Relaxed structures from a DFT study of Cu on Ir's site at the coherent twin boundary on (111) in Ir (Fm-3m)

They can include metastable forms and reference structures, such as a clean host or a free molecule. Learned potentials proposed many of the starting structures, and made any amorphous part.

A guest at one site (CuIr191), relaxed in r2SCAN:
192
Lattice="8.1569 -4.7094 0 0 9.4187 0 0 0 35.5277" pbc="T T T"
Ir 4.078 -2.355 0.001
Ir 6.797 -2.354 0.001
Ir -0.001 0 0.001
Ir 2.719 0.001 0.001
Ir 5.439 0 0.001
Ir 1.36 2.354 0.001
Ir 4.078 2.354 0.001
Ir 6.798 2.355 0.001
Ir 0 4.709 0.001
Ir 2.719 4.71 0.001
Ir 5.438 4.709 0.001
Ir 1.36 7.064 0.001
Ir 5.438 -3.14 2.219
Ir 1.359 -0.784 2.219
Ir 4.079 -0.784 2.219
Ir 6.802 -0.787 2.231
Ir 0 1.569 2.219
Ir 2.719 1.57 2.225
Ir 5.438 1.569 2.219
Ir 1.36 3.925 2.219
Ir 4.078 3.925 2.219
Ir 6.793 3.922 2.231
Ir 0 6.279 2.219
Ir 2.719 6.284 2.231
Ir 6.799 -3.921 4.446
Ir 2.719 -1.571 4.445
Ir 5.434 -1.57 4.446
Ir 1.36 0.785 4.446
Ir 4.077 0.785 4.446
Ir 6.795 0.788 4.446
Ir -0.001 3.14 4.445
Ir 2.719 3.138 4.446
Ir 5.439 3.14 4.445
Ir 1.358 5.491 4.446
Ir 4.08 5.491 4.446
Ir 0.004 7.849 4.446
Ir 6.8 -2.352 6.655
Ir 0.011 0.007 6.66
Ir 2.719 0.003 6.658
Ir 5.426 0.007 6.66
Ir 8.156 -0.003 6.655
Ir 1.362 2.353 6.658
Ir 4.076 2.353 6.658
Ir 6.795 2.357 6.655
Ir 2.719 4.696 6.66
Ir 5.439 4.706 6.655
Ir 1.363 7.065 6.655
Ir 4.075 7.065 6.655
Ir 5.438 -3.14 8.878
Ir 1.356 -0.78 8.878
Ir 4.082 -0.78 8.878
Ir 6.796 -0.784 8.878
Ir 0.003 1.564 8.878
Cu 2.719 1.57 8.878
Ir 5.435 1.564 8.878
Ir 1.366 3.925 8.878
Ir 4.072 3.925 8.878
Ir 6.799 3.925 8.878
Ir 0 6.279 8.878
Ir 2.719 6.277 8.878
Ir 6.8 -2.352 11.102
Ir 0.011 0.007 11.097
Ir 2.719 0.003 11.099
Ir 5.426 0.007 11.097
Ir 8.156 -0.003 11.102
Ir 1.362 2.353 11.099
Ir 4.076 2.353 11.099
Ir 6.795 2.357 11.102
Ir 2.719 4.696 11.097
Ir 5.439 4.706 11.102
Ir 1.363 7.065 11.102
Ir 4.075 7.065 11.102
Ir 6.799 -3.921 13.311
Ir 2.719 -1.571 13.312
Ir 5.434 -1.57 13.311
Ir 1.36 0.785 13.311
Ir 4.077 0.785 13.311
Ir 6.795 0.788 13.311
Ir -0.001 3.14 13.312
Ir 2.719 3.138 13.311
Ir 5.439 3.14 13.312
Ir 1.358 5.491 13.311
Ir 4.08 5.491 13.311
Ir 0.004 7.849 13.311
Ir 5.438 -3.14 15.537
Ir 1.359 -0.784 15.538
Ir 4.079 -0.784 15.538
Ir 6.802 -0.787 15.526
Ir 0 1.569 15.538
Ir 2.719 1.57 15.532
Ir 5.438 1.569 15.538
Ir 1.36 3.925 15.538
Ir 4.078 3.925 15.538
Ir 6.793 3.922 15.526
Ir 0 6.279 15.537
Ir 2.719 6.284 15.526
Ir 4.078 -2.355 17.756
Ir 6.797 -2.354 17.756
Ir -0.001 0 17.756
Ir 2.719 0.001 17.756
Ir 5.439 0 17.756
Ir 1.36 2.354 17.756
Ir 4.078 2.354 17.756
Ir 6.798 2.355 17.756
Ir 0 4.709 17.756
Ir 2.719 4.71 17.756
Ir 5.438 4.709 17.756
Ir 1.36 7.064 17.756
Ir 6.797 -3.924 19.976
Ir 2.719 -1.57 19.977
Ir 5.438 -1.57 19.976
Ir 1.36 0.785 19.979
Ir 4.078 0.785 19.979
Ir 6.798 0.785 19.976
Ir 0 3.139 19.977
Ir 2.719 3.139 19.979
Ir 5.438 3.139 19.977
Ir 1.359 5.494 19.976
Ir 4.079 5.494 19.976
Ir 0 7.849 19.976
Ir 5.438 -3.14 22.203
Ir 1.359 -0.785 22.202
Ir 4.079 -0.785 22.202
Ir 6.797 -0.785 22.2
Ir 0 1.57 22.202
Ir 2.719 1.57 22.201
Ir 5.438 1.57 22.202
Ir 1.359 3.925 22.202
Ir 4.079 3.925 22.202
Ir 6.798 3.925 22.2
Ir 0 6.279 22.203
Ir 2.719 6.279 22.2
Ir 4.078 -2.355 24.412
Ir 6.797 -2.354 24.412
Ir -0.001 0 24.412
Ir 2.719 0.001 24.411
Ir 5.439 0 24.412
Ir 1.36 2.354 24.411
Ir 4.078 2.354 24.411
Ir 6.797 2.355 24.412
Ir 0 4.709 24.412
Ir 2.719 4.71 24.412
Ir 5.438 4.709 24.412
Ir 1.36 7.064 24.412
Ir 6.797 -3.924 26.642
Ir 2.719 -1.57 26.642
Ir 5.438 -1.57 26.642
Ir 1.36 0.785 26.642
Ir 4.078 0.785 26.642
Ir 6.797 0.785 26.642
Ir 0 3.14 26.642
Ir 2.719 3.139 26.642
Ir 5.438 3.14 26.642
Ir 1.359 5.494 26.642
Ir 4.079 5.494 26.642
Ir 0 7.849 26.642
Ir 4.078 -2.355 28.873
Ir 6.797 -2.354 28.873
Ir -0.001 0 28.873
Ir 2.719 0.001 28.874
Ir 5.439 0 28.873
Ir 1.36 2.354 28.874
Ir 4.078 2.354 28.874
Ir 6.797 2.355 28.873
Ir 0 4.709 28.873
Ir 2.719 4.71 28.873
Ir 5.438 4.709 28.873
Ir 1.36 7.064 28.873
Ir 5.438 -3.14 31.082
Ir 1.359 -0.785 31.082
Ir 4.079 -0.785 31.082
Ir 6.797 -0.785 31.085
Ir 0 1.57 31.082
Ir 2.719 1.57 31.083
Ir 5.438 1.57 31.082
Ir 1.359 3.925 31.082
Ir 4.079 3.925 31.082
Ir 6.798 3.925 31.085
Ir 0 6.279 31.082
Ir 2.719 6.279 31.085
Ir 6.797 -3.924 33.308
Ir 2.719 -1.57 33.308
Ir 5.438 -1.57 33.308
Ir 1.36 0.785 33.305
Ir 4.078 0.785 33.305
Ir 6.798 0.785 33.308
Ir 0 3.139 33.308
Ir 2.719 3.139 33.305
Ir 5.438 3.139 33.308
Ir 1.359 5.494 33.308
Ir 4.079 5.494 33.308
Ir 0 7.849 33.308

A guest at one site (CuIr191), relaxed in r2SCAN:
192
Lattice="8.1569 -4.7094 0 0 9.4187 0 0 0 35.5277" pbc="T T T"
Ir 4.083 -2.357 0.01
Ir 6.798 -2.353 -0.003
Ir 0 0 0.001
Ir 2.72 -0.001 -0.003
Ir 5.438 0 -0.001
Ir 1.359 2.356 -0.003
Ir 4.074 2.352 0.01
Ir 6.796 2.354 -0.003
Ir 0 4.715 0.01
Ir 2.719 4.709 -0.001
Ir 5.437 4.708 -0.003
Ir 1.361 7.064 -0.003
Ir 5.441 -3.141 2.222
Ir 1.358 -0.784 2.219
Ir 4.076 -0.782 2.221
Ir 6.796 -0.789 2.221
Ir 0 1.568 2.219
Ir 2.716 1.568 2.222
Ir 5.442 1.571 2.221
Ir 1.361 3.921 2.221
Ir 4.081 3.928 2.221
Ir 6.799 3.926 2.219
Ir 0 6.282 2.222
Ir 2.715 6.28 2.221
Ir 6.796 -3.924 4.437
Ir 5.435 -1.572 4.445
Ir 1.361 0.786 4.437
Ir 4.078 0.788 4.445
Ir 6.801 0.783 4.445
Ir 2.722 3.138 4.445
Ir 1.356 5.493 4.445
Ir 4.079 5.498 4.445
Ir 0 7.847 4.437
Ir 2.71 -1.565 4.452
Ir 0 3.129 4.452
Ir 5.447 3.145 4.452
Cu 0 0 6.639
Ir 5.438 0 6.648
Ir 2.719 4.709 6.648
Ir 4.078 -2.355 6.653
Ir 6.803 -2.365 6.651
Ir 2.707 0 6.651
Ir 1.354 2.344 6.651
Ir 4.079 2.355 6.653
Ir 6.804 2.365 6.651
Ir 0 4.709 6.653
Ir 5.45 4.71 6.651
Ir 1.353 7.074 6.651
Ir 5.445 -3.143 8.868
Ir 1.353 -0.781 8.876
Ir 4.077 -0.788 8.876
Ir 6.801 -0.785 8.876
Ir 0 1.563 8.876
Ir 2.712 1.566 8.868
Ir 5.436 1.572 8.876
Ir 1.356 3.925 8.876
Ir 4.08 3.922 8.876
Ir 6.804 3.928 8.876
Ir 0 6.287 8.868
Ir 2.721 6.282 8.876
Ir 4.079 -2.355 11.106
Ir 6.797 -2.355 11.103
Ir 0 0 11.083
Ir 2.719 0 11.103
Ir 5.438 0 11.104
Ir 1.36 2.355 11.103
Ir 4.077 2.354 11.106
Ir 6.797 2.355 11.103
Ir 0 4.711 11.106
Ir 2.719 4.709 11.104
Ir 5.438 4.709 11.103
Ir 1.359 7.064 11.103
Ir 6.799 -3.925 13.313
Ir 2.719 -1.57 13.315
Ir 5.439 -1.571 13.311
Ir 1.358 0.784 13.313
Ir 4.077 0.784 13.311
Ir 6.798 0.787 13.311
Ir 0 3.139 13.315
Ir 2.718 3.139 13.311
Ir 5.438 3.14 13.315
Ir 1.359 5.496 13.311
Ir 4.08 5.494 13.311
Ir 0 7.851 13.313
Ir 5.438 -3.14 15.537
Ir 1.359 -0.785 15.537
Ir 4.079 -0.784 15.537
Ir 6.797 -0.785 15.537
Ir 0 1.57 15.537
Ir 2.719 1.57 15.537
Ir 5.438 1.569 15.537
Ir 1.36 3.925 15.537
Ir 4.078 3.925 15.537
Ir 6.797 3.925 15.537
Ir 0 6.279 15.537
Ir 2.719 6.279 15.537
Ir 4.079 -2.355 17.757
Ir 6.798 -2.355 17.759
Ir 0 0 17.759
Ir 2.719 0 17.759
Ir 5.438 0 17.757
Ir 1.359 2.355 17.759
Ir 4.078 2.354 17.757
Ir 6.797 2.355 17.759
Ir 0 4.71 17.757
Ir 2.719 4.709 17.757
Ir 5.438 4.709 17.759
Ir 1.36 7.064 17.759
Ir 6.797 -3.924 19.979
Ir 2.719 -1.57 19.979
Ir 5.438 -1.569 19.979
Ir 1.36 0.785 19.979
Ir 4.079 0.785 19.979
Ir 6.797 0.785 19.979
Ir 0 3.139 19.979
Ir 2.719 3.14 19.979
Ir 5.438 3.14 19.979
Ir 1.36 5.494 19.979
Ir 4.078 5.494 19.979
Ir 0 7.849 19.979
Ir 5.438 -3.14 22.203
Ir 1.36 -0.785 22.204
Ir 4.079 -0.785 22.203
Ir 6.797 -0.785 22.203
Ir 0 1.57 22.204
Ir 2.719 1.57 22.203
Ir 5.438 1.57 22.203
Ir 1.359 3.925 22.203
Ir 4.078 3.924 22.203
Ir 6.797 3.924 22.204
Ir 0 6.279 22.203
Ir 2.719 6.279 22.203
Ir 4.078 -2.355 24.413
Ir 6.797 -2.355 24.413
Ir 0 0 24.412
Ir 2.719 0 24.413
Ir 5.438 0 24.413
Ir 1.36 2.355 24.413
Ir 4.078 2.355 24.413
Ir 6.797 2.355 24.413
Ir 0 4.709 24.413
Ir 2.719 4.709 24.413
Ir 5.438 4.709 24.413
Ir 1.36 7.064 24.413
Ir 6.797 -3.924 26.643
Ir 2.719 -1.57 26.642
Ir 5.438 -1.57 26.643
Ir 1.359 0.785 26.643
Ir 4.078 0.785 26.643
Ir 6.797 0.785 26.643
Ir 0 3.14 26.642
Ir 2.719 3.14 26.643
Ir 5.438 3.14 26.642
Ir 1.36 5.494 26.643
Ir 4.079 5.494 26.643
Ir 0 7.849 26.643
Ir 4.078 -2.354 28.875
Ir 6.797 -2.354 28.873
Ir 0 0 28.875
Ir 2.719 0 28.873
Ir 5.438 0 28.873
Ir 1.36 2.355 28.873
Ir 4.079 2.355 28.875
Ir 6.797 2.354 28.873
Ir 0 4.709 28.875
Ir 2.719 4.709 28.873
Ir 5.437 4.709 28.873
Ir 1.36 7.064 28.873
Ir 5.438 -3.14 31.083
Ir 1.359 -0.785 31.08
Ir 4.079 -0.785 31.084
Ir 6.797 -0.785 31.084
Ir 0 1.569 31.08
Ir 2.719 1.57 31.083
Ir 5.438 1.57 31.084
Ir 1.36 3.925 31.084
Ir 4.078 3.925 31.084
Ir 6.798 3.925 31.08
Ir 0 6.279 31.083
Ir 2.719 6.279 31.084
Ir 6.798 -3.925 33.307
Ir 2.718 -1.57 33.306
Ir 5.438 -1.57 33.308
Ir 1.359 0.785 33.307
Ir 4.079 0.785 33.308
Ir 6.798 0.785 33.308
Ir 0 3.139 33.306
Ir 2.719 3.14 33.308
Ir 5.438 3.14 33.306
Ir 1.359 5.494 33.308
Ir 4.078 5.495 33.308
Ir 0 7.849 33.307

A guest at one site (CuIr191), relaxed in r2SCAN:
192
Lattice="8.1569 -4.7094 0 0 9.4187 0 0 0 35.5277" pbc="T T T"
Ir 6.8 -2.356 0.002
Ir 0.002 0.001 -0.002
Ir 2.717 0.001 -0.002
Ir 5.435 0.003 0.001
Ir 8.155 -0.004 0.001
Ir 1.359 2.353 -0.002
Ir 4.076 2.353 0.002
Ir 6.801 2.355 0.001
Ir 2.721 4.706 0.001
Ir 5.44 4.713 0.001
Ir 1.359 7.067 0.002
Ir 4.074 7.065 0.001
Ir 5.439 -3.135 2.221
Ir 1.359 -0.783 2.217
Ir 4.07 -0.78 2.227
Ir 6.794 -0.788 2.221
Ir 0.001 1.569 2.217
Ir 2.718 1.569 2.217
Ir 5.437 1.574 2.221
Ir 1.359 3.915 2.227
Ir 4.081 3.922 2.221
Ir 6.806 3.929 2.227
Ir 0.004 6.278 2.221
Ir 2.715 6.278 2.221
Ir 6.805 -3.924 4.44
Ir 2.715 -1.563 4.44
Ir 5.437 -1.569 4.441
Cu 1.359 0.785 4.433
Ir 4.07 0.785 4.44
Ir 6.797 0.785 4.441
Ir 0.004 3.132 4.44
Ir 2.715 3.132 4.44
Ir 5.439 3.14 4.441
Ir 1.359 5.493 4.441
Ir 4.078 5.494 4.441
Ir 0.004 7.856 4.44
Ir 4.081 -2.351 6.645
Ir 6.806 -2.36 6.638
Ir 0.005 0.003 6.647
Ir 2.713 0.003 6.647
Ir 5.437 -0.004 6.645
Ir 1.359 2.348 6.647
Ir 4.07 2.35 6.638
Ir 6.795 2.358 6.645
Ir 0.004 4.71 6.645
Ir 2.715 4.71 6.645
Ir 5.439 4.705 6.645
Ir 1.359 7.074 6.638
Ir 8.156 -3.139 8.879
Ir 4.07 -0.78 8.874
Ir 6.8 -0.785 8.873
Ir 2.72 1.57 8.879
Ir 5.436 1.567 8.873
Ir 8.156 1.573 8.873
Ir 1.359 3.915 8.874
Ir 4.075 3.924 8.873
Ir 6.805 3.929 8.874
Ir 2.72 6.282 8.873
Ir 5.44 6.277 8.873
Ir 1.359 8.633 8.879
Ir 4.08 -2.353 11.101
Ir 6.797 -2.354 11.104
Ir 0 0 11.107
Ir 2.719 0 11.107
Ir 5.437 -0.002 11.101
Ir 1.359 2.355 11.107
Ir 4.079 2.355 11.104
Ir 6.796 2.356 11.101
Ir 0.002 4.71 11.101
Ir 2.717 4.71 11.101
Ir 5.439 4.707 11.101
Ir 1.359 7.063 11.104
Ir 6.797 -3.924 13.314
Ir 2.719 -1.57 13.314
Ir 5.438 -1.57 13.313
Ir 1.359 0.785 13.315
Ir 4.079 0.785 13.314
Ir 6.797 0.785 13.312
Ir 0 3.14 13.314
Ir 2.719 3.14 13.314
Ir 5.438 3.14 13.313
Ir 1.359 5.494 13.313
Ir 4.078 5.494 13.312
Ir 0 7.848 13.314
Ir 5.438 -3.139 15.538
Ir 1.359 -0.785 15.538
Ir 4.079 -0.785 15.538
Ir 6.797 -0.785 15.538
Ir 0 1.57 15.538
Ir 2.719 1.57 15.538
Ir 5.438 1.57 15.538
Ir 1.359 3.925 15.538
Ir 4.078 3.924 15.538
Ir 6.797 3.924 15.538
Ir 0 6.279 15.538
Ir 2.719 6.279 15.538
Ir 4.078 -2.355 17.759
Ir 6.797 -2.355 17.758
Ir 0 0 17.759
Ir 2.719 0 17.759
Ir 5.438 0 17.759
Ir 1.359 2.355 17.759
Ir 4.079 2.355 17.758
Ir 6.797 2.355 17.759
Ir 0 4.709 17.759
Ir 2.719 4.709 17.759
Ir 5.438 4.709 17.759
Ir 1.359 7.064 17.758
Ir 6.797 -3.924 19.98
Ir 2.719 -1.57 19.98
Ir 5.438 -1.57 19.98
Ir 1.359 0.785 19.981
Ir 4.078 0.785 19.98
Ir 6.797 0.785 19.98
Ir 0 3.14 19.98
Ir 2.719 3.14 19.98
Ir 5.438 3.14 19.98
Ir 1.359 5.494 19.98
Ir 4.078 5.494 19.98
Ir 0 7.849 19.98
Ir 5.438 -3.14 22.204
Ir 1.359 -0.785 22.204
Ir 4.079 -0.785 22.204
Ir 6.797 -0.785 22.204
Ir 0 1.57 22.204
Ir 2.719 1.57 22.204
Ir 5.438 1.57 22.204
Ir 1.359 3.925 22.204
Ir 4.079 3.925 22.204
Ir 6.797 3.924 22.204
Ir 0 6.279 22.204
Ir 2.719 6.279 22.204
Ir 4.078 -2.355 24.414
Ir 6.797 -2.355 24.414
Ir 0 0 24.413
Ir 2.719 0 24.413
Ir 5.438 0 24.414
Ir 1.359 2.355 24.413
Ir 4.079 2.355 24.414
Ir 6.797 2.355 24.414
Ir 0 4.709 24.414
Ir 2.719 4.709 24.414
Ir 5.438 4.709 24.414
Ir 1.359 7.064 24.414
Ir 6.797 -3.925 26.643
Ir 2.719 -1.57 26.643
Ir 5.437 -1.569 26.646
Ir 1.359 0.785 26.645
Ir 4.079 0.785 26.643
Ir 6.797 0.785 26.643
Ir 0 3.14 26.643
Ir 2.719 3.14 26.643
Ir 5.438 3.14 26.646
Ir 1.359 5.494 26.646
Ir 4.078 5.494 26.643
Ir 0 7.849 26.643
Ir 4.079 -2.355 28.875
Ir 6.797 -2.355 28.875
Ir 0.001 0 28.872
Ir 2.718 0 28.872
Ir 5.438 0 28.875
Ir 1.359 2.354 28.872
Ir 4.078 2.355 28.875
Ir 6.797 2.355 28.875
Ir 0 4.71 28.875
Ir 2.719 4.71 28.875
Ir 5.438 4.709 28.875
Ir 1.359 7.064 28.875
Ir 5.438 -3.139 31.085
Ir 1.359 -0.785 31.084
Ir 4.078 -0.785 31.083
Ir 6.797 -0.785 31.085
Ir 0 1.57 31.084
Ir 2.719 1.57 31.084
Ir 5.438 1.57 31.085
Ir 1.359 3.924 31.083
Ir 4.079 3.924 31.085
Ir 6.798 3.925 31.083
Ir 0 6.279 31.085
Ir 2.719 6.279 31.085
Ir 2.72 -1.57 33.305
Ir 5.442 -1.572 33.317
Ir 1.359 0.785 33.309
Ir 4.079 0.784 33.305
Ir 6.797 0.785 33.307
Ir 0 3.141 33.305
Ir 2.719 3.141 33.305
Ir 5.433 3.137 33.317
Ir 8.156 3.139 33.305
Ir 1.359 5.5 33.317
Ir 4.078 5.494 33.307
Ir 6.797 5.494 33.305

A guest at one site (CuIr191), relaxed in r2SCAN:
192
Lattice="8.1569 -4.7094 0 0 9.4187 0 0 0 35.5277" pbc="T T T"
Ir 6.798 -2.351 0
Ir 0.009 0.005 0.008
Ir 2.719 0.002 -0.003
Ir 5.429 0.005 0.008
Ir 8.154 -0.003 0
Ir 1.361 2.354 -0.003
Ir 4.077 2.354 -0.003
Ir 6.797 2.359 0
Ir 2.719 4.699 0.008
Ir 5.441 4.707 0
Ir 1.363 7.063 0
Ir 4.074 7.063 0
Ir 5.438 -3.14 2.217
Ir 1.363 -0.778 2.216
Ir 4.075 -0.778 2.216
Ir 6.798 -0.785 2.217
Ir 0.008 1.57 2.216
Cu 2.719 1.57 2.219
Ir 5.43 1.57 2.216
Ir 1.364 3.918 2.216
Ir 4.074 3.918 2.216
Ir 6.797 3.924 2.217
Ir 0 6.279 2.217
Ir 2.719 6.28 2.217
Ir 2.719 -1.56 4.429
Ir 5.441 -1.567 4.436
Ir 1.359 0.785 4.44
Ir 4.078 0.785 4.44
Ir 6.796 0.781 4.436
Ir 0.009 3.134 4.429
Ir 2.719 3.14 4.44
Ir 5.429 3.134 4.429
Ir 8.154 3.143 4.436
Ir 1.364 5.495 4.436
Ir 4.074 5.495 4.436
Ir 6.798 5.49 4.436
Ir 4.08 -2.351 6.644
Ir 6.8 -2.358 6.644
Ir 0 0 6.644
Ir 2.719 0.003 6.646
Ir 5.437 0 6.644
Ir 1.362 2.353 6.646
Ir 4.076 2.353 6.646
Ir 6.795 2.351 6.644
Ir 0.004 4.709 6.644
Ir 2.719 4.709 6.644
Ir 5.434 4.709 6.644
Ir 1.358 7.068 6.644
Ir 5.438 -3.14 8.877
Ir 1.36 -0.785 8.877
Ir 4.078 -0.785 8.877
Ir 6.793 -0.782 8.865
Ir 0 1.57 8.877
Ir 2.719 1.57 8.872
Ir 5.438 1.57 8.877
Ir 1.359 3.924 8.877
Ir 4.079 3.924 8.877
Ir 6.802 3.927 8.865
Ir 0 6.279 8.877
Ir 2.719 6.274 8.865
Ir 6.796 -2.353 11.104
Ir 0 0 11.105
Ir 2.719 0 11.105
Ir 5.438 0 11.105
Ir 8.155 0 11.104
Ir 1.359 2.355 11.105
Ir 4.079 2.355 11.105
Ir 6.798 2.356 11.104
Ir 2.719 4.709 11.105
Ir 5.44 4.71 11.104
Ir 1.36 7.063 11.104
Ir 4.078 7.063 11.104
Ir 6.797 -3.925 13.315
Ir 2.719 -1.57 13.314
Ir 5.438 -1.57 13.315
Ir 1.359 0.785 13.315
Ir 4.079 0.785 13.315
Ir 6.798 0.785 13.315
Ir 0 3.14 13.314
Ir 2.719 3.14 13.315
Ir 5.438 3.14 13.314
Ir 1.359 5.495 13.315
Ir 4.079 5.495 13.315
Ir 0 7.849 13.315
Ir 5.438 -3.14 15.54
Ir 1.36 -0.785 15.539
Ir 4.078 -0.785 15.539
Ir 6.797 -0.785 15.537
Ir 0 1.57 15.539
Ir 2.719 1.57 15.538
Ir 5.438 1.57 15.539
Ir 1.359 3.924 15.539
Ir 4.079 3.924 15.539
Ir 6.798 3.925 15.537
Ir 0 6.279 15.54
Ir 2.719 6.279 15.537
Ir 4.078 -2.355 17.76
Ir 6.798 -2.355 17.76
Ir 0 0 17.76
Ir 2.719 0 17.76
Ir 5.438 0 17.76
Ir 1.36 2.355 17.76
Ir 4.078 2.355 17.76
Ir 6.797 2.355 17.76
Ir 0 4.709 17.76
Ir 2.719 4.71 17.76
Ir 5.438 4.709 17.76
Ir 1.36 7.064 17.76
Ir 6.797 -3.925 19.981
Ir 2.719 -1.57 19.981
Ir 5.438 -1.57 19.981
Ir 1.359 0.785 19.981
Ir 4.079 0.785 19.981
Ir 6.797 0.784 19.981
Ir 0 3.14 19.981
Ir 2.719 3.14 19.981
Ir 5.438 3.14 19.981
Ir 1.36 5.494 19.981
Ir 4.078 5.494 19.981
Ir 0 7.849 19.981
Ir 5.438 -3.14 22.205
Ir 1.36 -0.785 22.205
Ir 4.078 -0.785 22.205
Ir 6.797 -0.785 22.205
Ir 0 1.57 22.205
Ir 2.719 1.57 22.204
Ir 5.438 1.57 22.205
Ir 1.359 3.924 22.205
Ir 4.079 3.924 22.205
Ir 6.797 3.924 22.205
Ir 0 6.279 22.205
Ir 2.719 6.279 22.205
Ir 4.079 -2.355 24.414
Ir 6.797 -2.355 24.414
Ir 0 0 24.414
Ir 2.719 0 24.414
Ir 5.438 0 24.414
Ir 1.36 2.355 24.414
Ir 4.078 2.355 24.414
Ir 6.798 2.355 24.414
Ir 0 4.71 24.414
Ir 2.719 4.71 24.414
Ir 5.438 4.71 24.414
Ir 1.359 7.064 24.414
Ir 6.797 -3.924 26.646
Ir 2.719 -1.569 26.646
Ir 5.437 -1.57 26.646
Ir 1.359 0.785 26.642
Ir 4.079 0.785 26.642
Ir 6.798 0.785 26.646
Ir 0 3.139 26.646
Ir 2.719 3.14 26.642
Ir 5.437 3.139 26.646
Ir 1.359 5.494 26.646
Ir 4.079 5.494 26.646
Ir 0 7.849 26.646
Ir 4.078 -2.355 28.876
Ir 6.797 -2.354 28.876
Ir -0.001 0 28.875
Ir 2.719 0 28.875
Ir 5.438 0 28.875
Ir 1.36 2.354 28.875
Ir 4.078 2.354 28.875
Ir 6.798 2.355 28.876
Ir 0 4.709 28.876
Ir 2.719 4.71 28.875
Ir 5.438 4.709 28.876
Ir 1.36 7.064 28.876
Ir 5.438 -3.14 31.083
Ir 1.358 -0.785 31.081
Ir 4.08 -0.785 31.081
Ir 6.802 -0.788 31.094
Ir -0.001 1.569 31.081
Ir 2.719 1.57 31.085
Ir 5.439 1.569 31.081
Ir 1.36 3.926 31.081
Ir 4.078 3.926 31.081
Ir 6.793 3.922 31.094
Ir 0 6.279 31.083
Ir 2.719 6.285 31.094
Ir 6.8 -3.921 33.308
Ir 2.719 -1.567 33.309
Ir 5.434 -1.569 33.308
Ir 1.361 0.786 33.306
Ir 4.077 0.786 33.306
Ir 6.795 0.788 33.308
Ir 0.003 3.138 33.309
Ir 2.719 3.138 33.306
Ir 5.435 3.138 33.309
Ir 1.358 5.49 33.308
Ir 4.08 5.49 33.308
Ir 0.004 7.85 33.308
